Relaxed structures: P63/mmc NbSe2(0001) on P63/mmc Pt2Si3(0001)

9 cells of NbSe2(0001) on 7 of Pt2Si3(0001), with [1-210] along [5-4-10]; the film is strained by −0.7% and −0.7% in the plane and +0.5% along its normal. The learned potential PET-MAD placed the film on the substrate, for up to three pairs of terminations. DFT then relaxed up to 6 Å on each side of the interface, with the rest of the substrate held and the rest of the film rigid, and the same atoms of each slab alone.

The interface (18 Nb, 28 Pt, 36 Se and 42 Si atoms), relaxed in r2SCAN+rVV10:
124
Lattice="-1.9513 10.1392 0 -7.8052 -6.7595 0 0 0 35.84" pbc="T T F"
Si -5.86 -3.374 6.883
Si -7.812 0.005 6.883
Si -3.909 0.006 6.883
Si -0.006 0.005 6.883
Si -5.86 3.385 6.883
Si -1.958 3.385 6.883
Si -3.909 6.765 6.883
Pt -7.811 -4.501 7.675
Pt -5.86 -1.121 7.675
Pt -1.958 -1.121 7.675
Pt -7.811 2.259 7.675
Pt -3.909 2.259 7.675
Pt -5.86 5.638 7.675
Pt -1.958 5.638 7.675
Si -7.811 -2.249 8.623
Si -3.909 -2.249 8.623
Si -5.86 1.131 8.623
Si -1.957 1.131 8.623
Si -7.811 4.511 8.623
Si -3.909 4.511 8.623
Si -1.957 7.891 8.623
Si -7.803 -4.508 10.175
Si -5.852 -1.129 10.175
Si -1.949 -1.129 10.175
Si -7.803 2.251 10.175
Si -3.9 2.251 10.175
Si -5.852 5.631 10.175
Si -1.949 5.631 10.175
Pt -7.803 -2.255 11.026
Pt -3.9 -2.255 11.026
Pt -5.852 1.125 11.026
Pt -1.949 1.125 11.026
Pt -7.803 4.504 11.026
Pt -3.9 4.504 11.026
Pt -1.949 7.884 11.026
Si -5.8 -3.51 12.29
Si -7.757 -0.129 12.324
Si -3.868 -0.123 12.338
Si -1.864 3.236 12.31
Si -9.672 3.204 12.414
Si -5.752 3.243 12.364
Si -3.857 6.61 12.387
Pt -7.691 -2.79 13.727
Pt -3.852 -2.625 13.739
Pt -1.874 0.63 13.727
Pt -5.803 0.761 13.725
Pt -7.641 4.123 13.73
Pt -3.721 4.105 13.716
Pt -1.851 7.469 13.733
Si -5.842 -1.478 14.538
Si -3.807 1.861 14.539
Si -5.673 5.272 14.536
Si -7.711 -5.018 14.565
Si -1.863 -1.593 14.592
Si -7.768 1.903 14.583
Si -1.761 5.243 14.559
Si -5.845 0.91 16.143
Si -3.692 4.137 16.138
Si -7.693 -2.856 16.158
Si -4.07 -2.532 16.184
Si -1.998 0.673 16.152
Si -7.58 4.309 16.175
Si -1.89 7.518 16.232
Pt -7.78 -5.119 16.927
Pt -2.04 -1.569 16.932
Pt -6.006 -1.331 16.894
Pt -3.852 1.906 16.912
Pt -7.755 2.082 16.931
Pt -1.706 5.185 16.91
Pt -5.568 5.375 16.886
Se -5.806 -3.692 19.343
Se -3.14 -1.474 19.378
Se -6.425 -0.421 19.386
Se -0.549 0.879 19.401
Se -3.865 1.931 19.414
Se -7.153 2.983 19.406
Se -1.289 4.266 19.382
Se -4.599 5.328 19.351
Se -1.909 7.553 19.453
Nb -4.477 -0.007 21.046
Nb -1.89 2.374 21.045
Nb -5.173 3.489 21.048
Nb -6.402 -5.495 21.071
Nb -3.9 -3.339 21.076
Nb -7.092 -2.278 21.078
Nb -1.26 -1.068 21.085
Nb -7.75 1.114 21.088
Nb -2.646 5.671 21.078
Se -3.196 -1.464 22.73
Se -6.436 -0.367 22.71
Se -0.594 0.827 22.682
Se -3.869 1.923 22.662
Se -7.119 3.028 22.693
Se -1.272 4.206 22.721
Se -1.913 7.547 22.73
Se -5.804 -3.703 22.791
Se -4.549 5.306 22.755
Se -7.744 -4.104 25.721
Se -5.143 -1.851 25.721
Se -8.395 -0.725 25.721
Se -2.541 0.402 25.721
Se -5.793 1.529 25.721
Se -9.045 2.655 25.721
Se -3.191 3.782 25.721
Se -6.443 4.908 25.721
Se -3.842 7.162 25.721
Nb -7.092 -2.227 27.379
Nb -4.49 0.026 27.379
Nb -7.742 1.152 27.379
Nb -1.888 2.279 27.379
Nb -5.141 3.406 27.379
Nb -8.393 4.532 27.379
Nb -2.539 5.659 27.379
Nb -5.791 6.785 27.379
Nb -3.189 9.039 27.379
Se -7.743 -4.107 29.057
Se -5.142 -1.854 29.057
Se -8.394 -0.727 29.057
Se -2.54 0.399 29.057
Se -5.792 1.526 29.057
Se -9.044 2.653 29.057
Se -3.19 3.779 29.057
Se -6.443 4.906 29.057
Se -3.841 7.159 29.057

The strained slab of P63/mmc NbSe2(0001) alone (18 Nb and 36 Se atoms), relaxed in r2SCAN+rVV10:
54
Lattice="-1.9513 10.1392 0 -7.8052 -6.7595 0 0 0 23.04" pbc="T T F"
Se -5.898 -3.391 6.709
Se -3.293 -1.136 6.712
Se -6.547 -0.008 6.713
Se -0.693 1.118 6.713
Se -3.947 2.242 6.716
Se -7.196 3.37 6.713
Se -1.341 4.496 6.715
Se -4.597 5.625 6.715
Se -1.995 7.876 6.714
Nb -6.543 -5.268 8.391
Nb -3.954 -3.009 8.391
Nb -7.185 -1.889 8.39
Nb -1.339 -0.756 8.392
Nb -4.594 0.357 8.392
Nb -7.849 1.496 8.392
Nb -1.992 2.619 8.392
Nb -5.243 3.75 8.392
Nb -2.642 5.994 8.392
Se -3.292 -1.135 10.049
Se -6.547 -0.007 10.048
Se -0.691 1.12 10.049
Se -3.945 2.243 10.046
Se -7.196 3.372 10.049
Se -1.338 4.498 10.046
Se -4.596 5.629 10.047
Se -1.994 7.878 10.048
Se -5.896 -3.389 10.051
Se -7.856 -3.773 12.996
Se -5.255 -1.52 12.996
Se -8.507 -0.393 12.996
Se -2.653 0.734 12.996
Se -5.905 1.86 12.996
Se -9.157 2.987 12.996
Se -3.303 4.113 12.996
Se -6.556 5.24 12.996
Se -3.954 7.493 12.996
Nb -6.554 -5.275 14.653
Nb -3.952 -3.022 14.653
Nb -7.204 -1.896 14.653
Nb -1.35 -0.769 14.653
Nb -4.602 0.357 14.653
Nb -7.854 1.484 14.653
Nb -2.001 2.611 14.653
Nb -5.253 3.737 14.653
Nb -2.651 5.99 14.653
Se -7.856 -3.775 16.331
Se -5.254 -1.522 16.331
Se -8.506 -0.396 16.331
Se -2.652 0.731 16.331
Se -5.904 1.858 16.331
Se -9.156 2.984 16.331
Se -3.303 4.111 16.331
Se -6.555 5.237 16.331
Se -3.953 7.49 16.331

The interface (18 Nb, 28 Pt, 36 Se and 42 Si atoms), relaxed in r2SCAN+rVV10:
124
Lattice="-1.9513 10.1392 0 -7.8052 -6.7595 0 0 0 35.84" pbc="T T F"
Si -7.797 -2.232 6.839
Si -3.895 -2.232 6.839
Si -5.846 1.148 6.839
Si -1.943 1.148 6.839
Si -7.797 4.528 6.839
Si -3.895 4.528 6.839
Si -1.943 7.907 6.839
Pt -7.797 -4.485 7.515
Pt -5.846 -1.106 7.515
Pt -1.943 -1.106 7.515
Pt -7.797 2.274 7.515
Pt -3.894 2.274 7.515
Pt -5.846 5.654 7.515
Pt -1.943 5.654 7.515
Si -7.8 -6.744 8.762
Si -5.849 -3.364 8.762
Si -7.8 0.016 8.762
Si -3.898 0.016 8.762
Si -5.849 3.395 8.762
Si -1.947 3.395 8.762
Si -3.898 6.775 8.762
Pt -7.814 -4.507 10.233
Pt -5.862 -1.127 10.233
Pt -1.96 -1.127 10.233
Pt -7.814 2.253 10.233
Pt -3.911 2.253 10.233
Pt -5.862 5.633 10.233
Pt -1.96 5.633 10.233
Si -7.813 -2.252 11.097
Si -3.91 -2.253 11.097
Si -5.861 1.127 11.097
Si -1.959 1.127 11.097
Si -7.813 4.507 11.097
Si -3.91 4.507 11.097
Si -1.959 7.887 11.097
Si -7.838 -4.449 12.625
Si -5.883 -1.131 12.609
Si -1.971 -1.06 12.632
Si -3.955 2.263 12.645
Si -5.933 5.646 12.625
Si -7.859 2.195 12.667
Si -2.038 5.637 12.669
Pt -7.832 -2.191 13.529
Pt -3.919 -2.2 13.465
Pt -5.882 1.051 13.493
Pt -1.962 1.215 13.472
Pt -7.907 4.484 13.478
Pt -4.058 4.519 13.498
Pt -2.079 7.91 13.551
Si -5.737 -3.443 14.567
Si -3.813 -0.061 14.939
Si -3.726 6.702 15.101
Si -9.49 3.283 15.164
Si -1.554 3.252 15.162
Si -5.556 3.492 15.243
Si -7.528 -0.182 15.253
Pt -1.813 0.903 16.148
Pt -3.807 -2.376 16.177
Pt -5.644 1.227 16.17
Pt -3.416 4.415 16.175
Pt -7.507 4.624 16.205
Pt -7.28 -2.575 16.256
Pt -1.624 7.736 16.323
Si -7.693 -4.838 17.125
Si -1.904 -1.299 17.09
Si -5.641 -1.001 17.124
Si -3.636 2.186 17.071
Si -7.514 2.41 17.104
Si -1.425 5.344 17.114
Si -5.395 5.558 17.066
Se -2.84 -1.233 19.448
Se -6.184 -0.215 19.436
Se -0.289 1.153 19.442
Se -3.637 2.186 19.447
Se -4.415 5.589 19.411
Se -5.577 -3.461 19.452
Se -6.978 3.205 19.461
Se -1.062 4.57 19.474
Se -1.676 7.811 19.59
Nb -3.695 -3.071 21.149
Nb -4.23 0.252 21.08
Nb -1.66 2.606 21.087
Nb -4.981 3.694 21.078
Nb -6.186 -5.275 21.158
Nb -6.84 -2.025 21.162
Nb -0.985 -0.784 21.184
Nb -7.509 1.364 21.182
Nb -2.406 5.96 21.177
Se -3.635 2.177 22.707
Se -2.955 -1.198 22.785
Se -6.176 -0.117 22.78
Se -0.366 1.112 22.779
Se -6.879 3.276 22.782
Se -1.049 4.448 22.779
Se -4.341 5.539 22.789
Se -5.572 -3.461 22.876
Se -1.675 7.805 22.854
Se -7.514 -3.849 25.807
Se -4.913 -1.596 25.807
Se -8.165 -0.469 25.807
Se -2.311 0.658 25.807
Se -5.563 1.784 25.807
Se -8.815 2.911 25.807
Se -2.961 4.037 25.807
Se -6.214 5.164 25.807
Se -3.612 7.417 25.807
Nb -6.212 -5.351 27.465
Nb -3.61 -3.098 27.465
Nb -6.862 -1.972 27.465
Nb -1.008 -0.845 27.465
Nb -4.26 0.281 27.465
Nb -7.512 1.408 27.465
Nb -1.658 2.535 27.465
Nb -4.911 3.661 27.465
Nb -2.309 5.914 27.465
Se -7.513 -3.852 29.142
Se -4.912 -1.598 29.142
Se -8.164 -0.472 29.142
Se -2.31 0.655 29.142
Se -5.562 1.781 29.142
Se -8.814 2.908 29.142
Se -2.96 4.035 29.142
Se -6.213 5.161 29.142
Se -3.611 7.414 29.142

The interface (18 Nb, 28 Pt, 36 Se and 42 Si atoms), relaxed in r2SCAN+rVV10:
124
Lattice="-1.9513 10.1392 0 -7.8052 -6.7595 0 0 0 35.84" pbc="T T F"
Pt -7.816 -2.249 6.926
Pt -3.913 -2.249 6.926
Pt -5.864 1.131 6.926
Pt -1.962 1.131 6.926
Pt -7.816 4.511 6.926
Pt -3.913 4.511 6.926
Pt -1.962 7.891 6.926
Si -7.816 -4.503 7.522
Si -5.865 -1.123 7.522
Si -1.962 -1.123 7.522
Si -7.816 2.257 7.522
Si -3.913 2.257 7.522
Si -5.865 5.636 7.522
Si -1.962 5.636 7.522
Si -7.813 -2.246 9.257
Si -3.91 -2.246 9.257
Si -5.861 1.134 9.257
Si -1.959 1.134 9.257
Si -7.813 4.514 9.257
Si -3.91 4.514 9.257
Si -1.959 7.894 9.257
Pt -7.813 -4.498 10.005
Pt -5.862 -1.119 10.005
Pt -1.959 -1.119 10.005
Pt -7.813 2.261 10.005
Pt -3.91 2.261 10.005
Pt -5.862 5.641 10.005
Pt -1.959 5.641 10.005
Si -5.86 -3.374 11.364
Si -7.811 0.006 11.364
Si -3.908 0.006 11.364
Si -0.006 0.006 11.364
Si -5.86 3.386 11.364
Si -1.957 3.386 11.364
Si -3.908 6.766 11.364
Pt -5.812 -1.147 12.706
Pt -7.729 2.262 12.705
Pt -5.802 5.636 12.68
Pt -1.913 5.662 12.705
Pt -7.773 -4.518 12.751
Pt -1.909 -1.093 12.751
Pt -3.832 2.253 12.751
Si -7.789 -2.253 13.596
Si -3.855 -2.261 13.6
Si -5.793 1.103 13.599
Si -7.753 4.512 13.599
Si -3.864 4.514 13.599
Si -1.896 7.917 13.598
Si -1.908 1.129 13.713
Si -5.869 -1.173 15.13
Si -7.752 2.267 15.128
Si -5.857 5.637 15.083
Si -1.982 5.68 15.13
Si -7.809 -4.502 15.198
Si -1.949 -1.115 15.201
Si -3.898 2.259 15.2
Pt -3.915 -2.285 16.045
Pt -7.865 -2.225 16.044
Pt -5.848 1.07 16.044
Pt -7.776 4.516 16.045
Pt -3.93 4.542 16.047
Pt -1.907 7.929 16.045
Pt -1.957 1.136 16.227
Si -5.946 -3.388 17.021
Si -7.809 0.006 17.021
Si -5.802 3.313 17.03
Si -3.868 6.847 17.029
Si -3.98 -0.101 17.07
Si -9.631 3.376 17.074
Si -2.006 3.504 17.073
Se -7.038 -3.425 19.392
Se -4.478 -1.036 19.414
Se -7.809 -0.006 19.41
Se -5.235 2.37 19.398
Se -8.59 3.397 19.419
Se -2.562 4.377 19.421
Se -5.859 5.631 19.376
Se -3.353 7.793 19.386
Se -1.959 1.119 19.583
Nb -6.456 -1.521 21.048
Nb -7.187 1.923 21.046
Nb -1.992 6.337 21.045
Nb -5.771 -4.895 21.102
Nb -3.298 -2.692 21.104
Nb -4.602 4.199 21.106
Nb -0.699 -0.449 21.159
Nb -3.94 0.797 21.161
Nb -1.234 2.987 21.158
Se -7.809 -0.003 22.663
Se -8.477 3.371 22.744
Se -2.593 4.492 22.741
Se -7.092 -3.373 22.753
Se -4.557 -1.117 22.75
Se -1.955 1.124 22.827
Se -5.252 2.297 22.752
Se -5.858 5.633 22.829
Se -3.279 7.814 22.757
Se -7.808 -5.251 25.783
Se -5.206 -2.998 25.783
Se -8.459 -1.871 25.783
Se -2.605 -0.745 25.783
Se -5.857 0.382 25.783
Se -9.109 1.509 25.783
Se -3.255 2.635 25.783
Se -6.507 3.762 25.783
Se -3.906 6.015 25.783
Nb -5.856 -4.878 27.44
Nb -3.255 -2.624 27.44
Nb -6.507 -1.498 27.44
Nb -0.653 -0.371 27.44
Nb -3.905 0.755 27.44
Nb -7.157 1.882 27.44
Nb -1.303 3.009 27.44
Nb -4.556 4.135 27.44
Nb -1.954 6.388 27.44
Se -7.81 -5.253 29.118
Se -5.208 -3 29.118
Se -8.461 -1.873 29.118
Se -2.607 -0.747 29.118
Se -5.859 0.38 29.118
Se -9.111 1.506 29.118
Se -3.257 2.633 29.118
Se -6.509 3.76 29.118
Se -3.908 6.013 29.118
